Relaxed structures: Pnma NiGe(101) on Fm-3m PbSe(110)

3 cells of NiGe(101) on 3 of PbSe(110), with [10-1] along [1-1-2]; the film is strained by +3.6% and −4.1% in the plane and −0.6% along its normal. The learned potential PET-MAD placed the film on the substrate, for up to three pairs of terminations. DFT then relaxed up to 6 Å on each side of the interface, with the rest of the substrate held and the rest of the film rigid, and the same atoms of each slab alone.

The interface (36 Ge, 36 Ni, 33 Pb and 33 Se atoms), relaxed in r2SCAN+rVV10:
138
Lattice="4.3452 6.145 0 -8.6904 6.145 0 0 0 48" pbc="T T F"
Pb 0.002 0.197 7.048
Se -0.003 2.987 7.011
Pb -4.344 6.342 7.048
Pb 0.002 6.342 7.048
Se -4.348 9.132 7.011
Se -0.003 9.132 7.011
Pb -2.175 3.083 8.954
Pb 2.17 3.083 8.954
Se -6.516 6.138 8.979
Se -2.171 6.138 8.979
Se 2.174 6.138 8.979
Pb -2.175 9.228 8.954
Pb 0.001 0.026 11.362
Se 0.002 3.039 11.363
Pb -4.344 6.171 11.362
Pb 0.001 6.171 11.362
Se -4.343 9.184 11.363
Se 0.002 9.185 11.363
Pb -2.173 3.072 13.444
Pb 2.173 3.073 13.444
Se -6.518 6.145 13.444
Se -2.173 6.145 13.444
Se 2.173 6.145 13.444
Pb -2.173 9.217 13.444
Pb 0 0 15.617
Se -4.345 3.072 15.617
Se 0 3.072 15.617
Pb -4.345 6.145 15.617
Pb 0 6.145 15.617
Se -4.345 9.217 15.617
Pb -2.173 3.072 17.789
Pb 2.173 3.073 17.789
Se -6.518 6.145 17.789
Se -2.173 6.145 17.789
Se 2.173 6.145 17.789
Pb -2.173 9.217 17.789
Pb 0 0 19.962
Se -4.345 3.072 19.962
Se 0 3.072 19.962
Pb -4.345 6.145 19.962
Pb 0 6.145 19.962
Se -4.345 9.217 19.962
Pb -2.173 3.072 22.135
Pb 2.173 3.073 22.135
Se -6.518 6.145 22.135
Se -2.173 6.145 22.135
Se 2.173 6.145 22.135
Pb -2.173 9.217 22.135
Se -4.338 9.214 24.21
Pb -4.357 6.141 24.33
Pb 4.298 6.149 24.306
Pb -0.053 6.16 24.304
Se -4.276 3.059 24.354
Se -0.032 3.059 24.379
Se 2.045 6.13 26.365
Pb -2.161 3.054 26.527
Se -6.529 6.142 26.506
Se -2.228 6.12 26.55
Pb -6.494 9.236 26.505
Pb -2.253 9.283 26.501
Pb -4.412 6.343 28.43
Se -0.227 9.098 28.625
Se -4.283 9.285 28.636
Se 0.307 2.966 28.673
Pb 3.89 6.137 28.732
Pb 0.079 6.089 28.895
Ni 1.034 2.14 30.845
Ni -0.953 8.25 30.779
Ni -3.962 10.214 30.799
Ge -1.353 1.936 30.923
Ge -3.972 3.985 30.901
Ge -6.971 5.97 30.882
Ni 1.877 6.158 30.888
Ni -4.657 6.2 31.033
Ni -1.685 4.185 31.077
Ge -2.302 6.431 31.45
Ge 0.6 4.353 31.641
Ge -5.314 8.407 31.581
Ge 3.206 4.974 32.336
Ge 0.312 7.074 32.337
Ge -2.569 9.068 32.267
Ge 0.552 1.266 33.011
Ge -5.236 5.386 33.146
Ge -2.312 3.332 33.174
Ni 2.572 7.179 33.246
Ni -3.86 7.255 33.209
Ni -0.317 9.255 33.189
Ni -3.224 11.252 33.163
Ni 1.877 3.134 33.26
Ni -1.017 5.269 33.255
Ni -6.303 6.958 34.62
Ni -2.624 9.061 34.649
Ni -0.48 2.837 34.656
Ni -3.395 4.9 34.656
Ni 3.173 4.945 34.695
Ni 0.267 7.008 34.699
Ge 0.823 4.72 34.76
Ge -2.08 6.781 34.778
Ge -4.958 8.802 34.757
Ge 2.539 7.133 35.542
Ge -0.367 9.189 35.518
Ge -3.248 11.24 35.507
Ge 0.854 1.688 36.222
Ge -2.042 3.736 36.222
Ge -4.939 5.784 36.222
Ni 0.226 3.873 37.027
Ge 2.572 4.118 36.994
Ni -2.671 5.922 37.027
Ge -0.325 6.166 36.994
Ni -5.567 7.97 37.027
Ge -3.221 8.214 36.994
Ni 3.898 5.988 37.087
Ni 1.001 8.036 37.087
Ni -1.895 10.084 37.087
Ni 0.806 1.618 38.535
Ni -2.09 3.666 38.535
Ni -4.987 5.714 38.535
Ni 1.491 5.659 38.479
Ni -1.406 7.707 38.479
Ni -4.303 9.756 38.479
Ge -1.518 1.402 38.645
Ge -4.415 3.45 38.645
Ge -7.312 5.498 38.645
Ge 0.197 3.825 39.378
Ge -2.7 5.873 39.378
Ge -5.597 7.922 39.378
Ge 2.849 4.509 40.2
Ge -0.048 6.558 40.2
Ge -2.945 8.606 40.2
Ni 2.254 6.741 40.729
Ni -0.643 8.789 40.729
Ni -3.539 10.837 40.729
Ni 1.558 2.679 40.811
Ni -1.339 4.727 40.811
Ni -4.236 6.775 40.811
Ge 0.235 0.813 40.969
Ge -2.662 2.861 40.969
Ge -5.558 4.91 40.969

The strained slab of Pnma NiGe(101) alone (36 Ge and 36 Ni atoms), relaxed in r2SCAN+rVV10:
72
Lattice="4.3452 6.145 0 -8.6904 6.145 0 0 0 24" pbc="T T F"
Ge -1.22 1.865 6.906
Ge -4.118 3.912 6.905
Ge -7.014 5.96 6.905
Ni 1.107 2.082 7.106
Ni -1.791 4.132 7.106
Ni -4.687 6.179 7.106
Ni 1.813 6.155 7.072
Ni -1.084 8.203 7.072
Ni -3.98 10.251 7.072
Ge 0.51 4.311 7.703
Ge -2.387 6.36 7.704
Ge -5.283 8.408 7.704
Ge 3.146 4.967 8.473
Ge 0.249 7.015 8.474
Ge -2.648 9.063 8.474
Ge 0.532 1.27 9.192
Ge -2.365 3.319 9.192
Ge -5.261 5.367 9.191
Ni 2.552 7.199 9.339
Ni -0.345 9.247 9.34
Ni -3.242 11.296 9.34
Ni 1.859 3.147 9.414
Ni -1.037 5.195 9.414
Ni -3.934 7.244 9.415
Ni -0.52 2.855 10.773
Ni -3.417 4.903 10.773
Ni 3.147 4.968 10.837
Ni -6.314 6.951 10.773
Ni 0.25 7.016 10.837
Ni -2.646 9.065 10.838
Ge 0.802 4.724 10.912
Ge -2.095 6.773 10.912
Ge -4.992 8.821 10.912
Ge 2.521 7.153 11.655
Ge -0.376 9.201 11.655
Ge -3.273 11.25 11.655
Ge 0.834 1.699 12.359
Ge -2.063 3.747 12.359
Ge -4.959 5.795 12.359
Ge 2.552 4.129 13.13
Ge -0.345 6.177 13.13
Ge -3.242 8.225 13.13
Ni 0.206 3.884 13.163
Ni -2.691 5.933 13.163
Ni 3.878 5.999 13.224
Ni -5.588 7.981 13.163
Ni 0.981 8.047 13.224
Ni -1.916 10.095 13.224
Ni 1.47 5.67 14.616
Ni -1.426 7.718 14.616
Ni -4.323 9.767 14.616
Ni 0.786 1.629 14.671
Ni -2.111 3.677 14.671
Ni -5.007 5.725 14.671
Ge -1.539 1.413 14.782
Ge -4.435 3.461 14.782
Ge -7.332 5.509 14.782
Ge 0.177 3.836 15.514
Ge -2.72 5.885 15.514
Ge -5.617 7.933 15.514
Ge 2.829 4.52 16.336
Ge -0.068 6.569 16.336
Ge -2.965 8.617 16.336
Ni 1.538 2.69 16.947
Ni -1.359 4.738 16.947
Ni -4.256 6.786 16.947
Ni 2.234 6.752 16.865
Ni -0.663 8.8 16.865
Ni -3.56 10.848 16.865
Ge 0.215 0.824 17.105
Ge -2.682 2.872 17.105
Ge -5.579 4.92 17.105

The interface (36 Ge, 36 Ni, 33 Pb and 33 Se atoms), relaxed in r2SCAN+rVV10:
138
Lattice="4.3452 6.145 0 -8.6904 6.145 0 0 0 48" pbc="T T F"
Pb 0.002 0.197 6.805
Se -0.003 2.987 6.767
Pb -4.344 6.342 6.805
Pb 0.002 6.342 6.805
Se -4.348 9.132 6.767
Se -0.003 9.132 6.767
Pb -2.175 3.083 8.711
Pb 2.17 3.083 8.711
Se -6.516 6.138 8.735
Se -2.171 6.138 8.735
Se 2.174 6.138 8.735
Pb -2.175 9.228 8.711
Pb 0.001 0.026 11.118
Se 0.002 3.039 11.119
Pb -4.344 6.171 11.118
Pb 0.001 6.171 11.118
Se -4.343 9.184 11.119
Se 0.002 9.185 11.119
Pb -2.173 3.072 13.201
Pb 2.173 3.073 13.201
Se -6.518 6.145 13.201
Se -2.173 6.145 13.201
Se 2.173 6.145 13.201
Pb -2.173 9.217 13.201
Pb 0 0 15.373
Se -4.345 3.072 15.373
Se 0 3.072 15.373
Pb -4.345 6.145 15.373
Pb 0 6.145 15.373
Se -4.345 9.217 15.373
Pb -2.173 3.072 17.546
Pb 2.173 3.073 17.546
Se -6.518 6.145 17.546
Se -2.173 6.145 17.546
Se 2.173 6.145 17.546
Pb -2.173 9.217 17.546
Pb 0 0 19.719
Se -4.345 3.072 19.719
Se 0 3.072 19.719
Pb -4.345 6.145 19.719
Pb 0 6.145 19.719
Se -4.345 9.217 19.719
Pb -2.173 3.072 21.891
Pb 2.173 3.073 21.891
Se -6.518 6.145 21.891
Se -2.173 6.145 21.891
Se 2.173 6.145 21.891
Pb -2.173 9.217 21.891
Se -4.388 9.235 24.019
Se 0.13 3.074 24.098
Pb 4.323 6.124 24.07
Pb -4.355 6.157 24.088
Pb -0.023 6.173 24.098
Se -0.06 9.238 24.109
Pb -2.093 3.07 26.151
Pb 2.192 3.145 26.25
Se 2.091 6.173 26.176
Pb -2.259 9.194 26.245
Se -6.452 6.175 26.297
Se -2.176 6.158 26.284
Se -4.323 3.072 28.015
Pb -0.088 0.184 28.272
Se 0.011 3.19 28.402
Pb -4.304 5.999 28.467
Pb -0.174 6.096 28.753
Se -4.255 9.323 28.892
Ge -0.315 8.77 30.434
Ge 2.304 6.723 30.516
Ge -3.032 10.789 30.459
Ge -0.121 2.936 30.953
Ge -2.836 5.052 31.028
Ge -5.925 7.068 31.093
Ni 0.378 0.609 31.226
Ni -4.551 8.924 31.238
Ni -2.446 2.743 31.343
Ni -5.203 4.768 31.25
Ni -1.526 6.913 31.257
Ni 1.173 4.827 31.469
Ni 1.71 2.486 32.588
Ni -4.044 6.564 32.633
Ni -1.139 4.529 32.674
Ge -2.738 8.421 32.702
Ge -5.597 10.468 32.707
Ge 0.158 6.418 32.825
Ni 2.512 6.627 32.842
Ni -0.401 8.695 32.831
Ni -3.271 10.712 32.783
Ge -8.228 6.797 33.548
Ge -2.44 2.715 33.613
Ge -5.33 4.761 33.568
Ge -5.6 7.476 34.249
Ge 0.219 3.362 34.268
Ge -2.699 5.418 34.265
Ge 1.925 5.786 35.021
Ge -0.99 7.851 35.014
Ge -3.872 9.892 34.991
Ni -1.094 1.513 35.149
Ni 2.48 3.505 35.093
Ni -6.899 5.617 35.132
Ni -0.426 5.552 35.101
Ni -3.328 7.603 35.092
Ni -4.009 3.579 35.165
Ni 3.75 5.314 36.544
Ni 0.854 7.362 36.544
Ni -2.043 9.411 36.544
Ni 0.176 3.331 36.635
Ni -2.721 5.379 36.635
Ni -5.618 7.428 36.635
Ge 0.728 1.039 36.669
Ge -2.169 3.088 36.669
Ge -5.066 5.136 36.669
Ge 2.445 3.469 37.442
Ge -0.451 5.517 37.442
Ge -3.348 7.566 37.442
Ge 2.21 6.211 38.136
Ge -0.687 8.259 38.136
Ge -3.584 10.308 38.136
Ni 0.132 0.202 38.885
Ni -2.765 2.25 38.885
Ge -0.416 2.497 38.938
Ni -5.662 4.298 38.885
Ge -3.313 4.546 38.938
Ge -6.209 6.594 38.938
Ni 0.926 4.392 39.043
Ni -1.971 6.441 39.043
Ni -4.868 8.489 39.043
Ni 1.45 2.061 40.258
Ni -1.447 4.109 40.258
Ni -4.344 6.158 40.258
Ni 2.232 6.242 40.444
Ni -0.665 8.29 40.444
Ni -3.562 10.338 40.444
Ge 2.772 3.933 40.601
Ge -0.125 5.981 40.601
Ge -3.021 8.03 40.601
Ge 0.201 0.292 41.247
Ge -2.696 2.341 41.247
Ge -5.593 4.389 41.247

The strained slab of Pnma NiGe(101) alone (36 Ge and 36 Ni atoms), relaxed in r2SCAN+rVV10:
72
Lattice="4.3452 6.145 0 -8.6904 6.145 0 0 0 24" pbc="T T F"
Ge 2.445 6.564 6.601
Ge -0.453 8.613 6.601
Ge -3.347 10.659 6.601
Ge -0.138 2.91 7.209
Ge -3.034 4.959 7.209
Ge -5.931 7.007 7.209
Ni 0.408 0.609 7.41
Ni -2.49 2.658 7.41
Ni -5.385 4.707 7.41
Ni 1.187 4.783 7.58
Ni -1.71 6.832 7.58
Ni -4.607 8.881 7.58
Ni 1.731 2.481 8.801
Ni -1.166 4.529 8.801
Ni -4.063 6.577 8.801
Ge 3.061 4.361 8.893
Ge 0.164 6.41 8.892
Ge -2.733 8.458 8.893
Ni 2.506 6.65 8.97
Ni -0.391 8.698 8.97
Ni -3.287 10.746 8.97
Ge 0.449 0.667 9.707
Ge -2.448 2.715 9.707
Ge -5.345 4.764 9.707
Ge 0.196 3.383 10.405
Ge -2.701 5.431 10.405
Ge -5.598 7.479 10.405
Ni 2.465 3.519 11.25
Ni -0.432 5.567 11.25
Ge 1.912 5.809 11.162
Ge -0.985 7.857 11.162
Ge -3.882 9.906 11.162
Ni -1.111 1.534 11.302
Ni -4.008 3.582 11.302
Ni -6.905 5.631 11.302
Ni -3.329 7.615 11.25
Ni 3.736 5.317 12.696
Ni 0.84 7.365 12.696
Ni -2.057 9.414 12.696
Ge 0.714 1.042 12.822
Ge -2.183 3.091 12.822
Ni 0.162 3.334 12.788
Ge -5.079 5.139 12.822
Ni -2.735 5.382 12.788
Ni -5.632 7.431 12.788
Ge 2.432 3.472 13.595
Ge -0.465 5.52 13.595
Ge -3.362 7.569 13.595
Ge 2.196 6.214 14.289
Ge -0.701 8.262 14.289
Ge -3.598 10.31 14.289
Ni 0.118 0.204 15.037
Ni -2.779 2.253 15.037
Ni -5.676 4.301 15.037
Ge -0.43 2.5 15.09
Ge -3.327 4.548 15.09
Ge -6.223 6.597 15.09
Ni 0.912 4.395 15.196
Ni -1.985 6.443 15.196
Ni -4.882 8.492 15.196
Ni 1.436 2.064 16.411
Ni -1.461 4.112 16.411
Ni -4.358 6.16 16.411
Ni 2.218 6.245 16.597
Ni -0.679 8.293 16.597
Ni -3.576 10.341 16.597
Ge 2.758 3.936 16.754
Ge -0.138 5.984 16.754
Ge -3.035 8.032 16.754
Ge 0.187 0.295 17.399
Ge -2.71 2.344 17.399
Ge -5.607 4.392 17.399
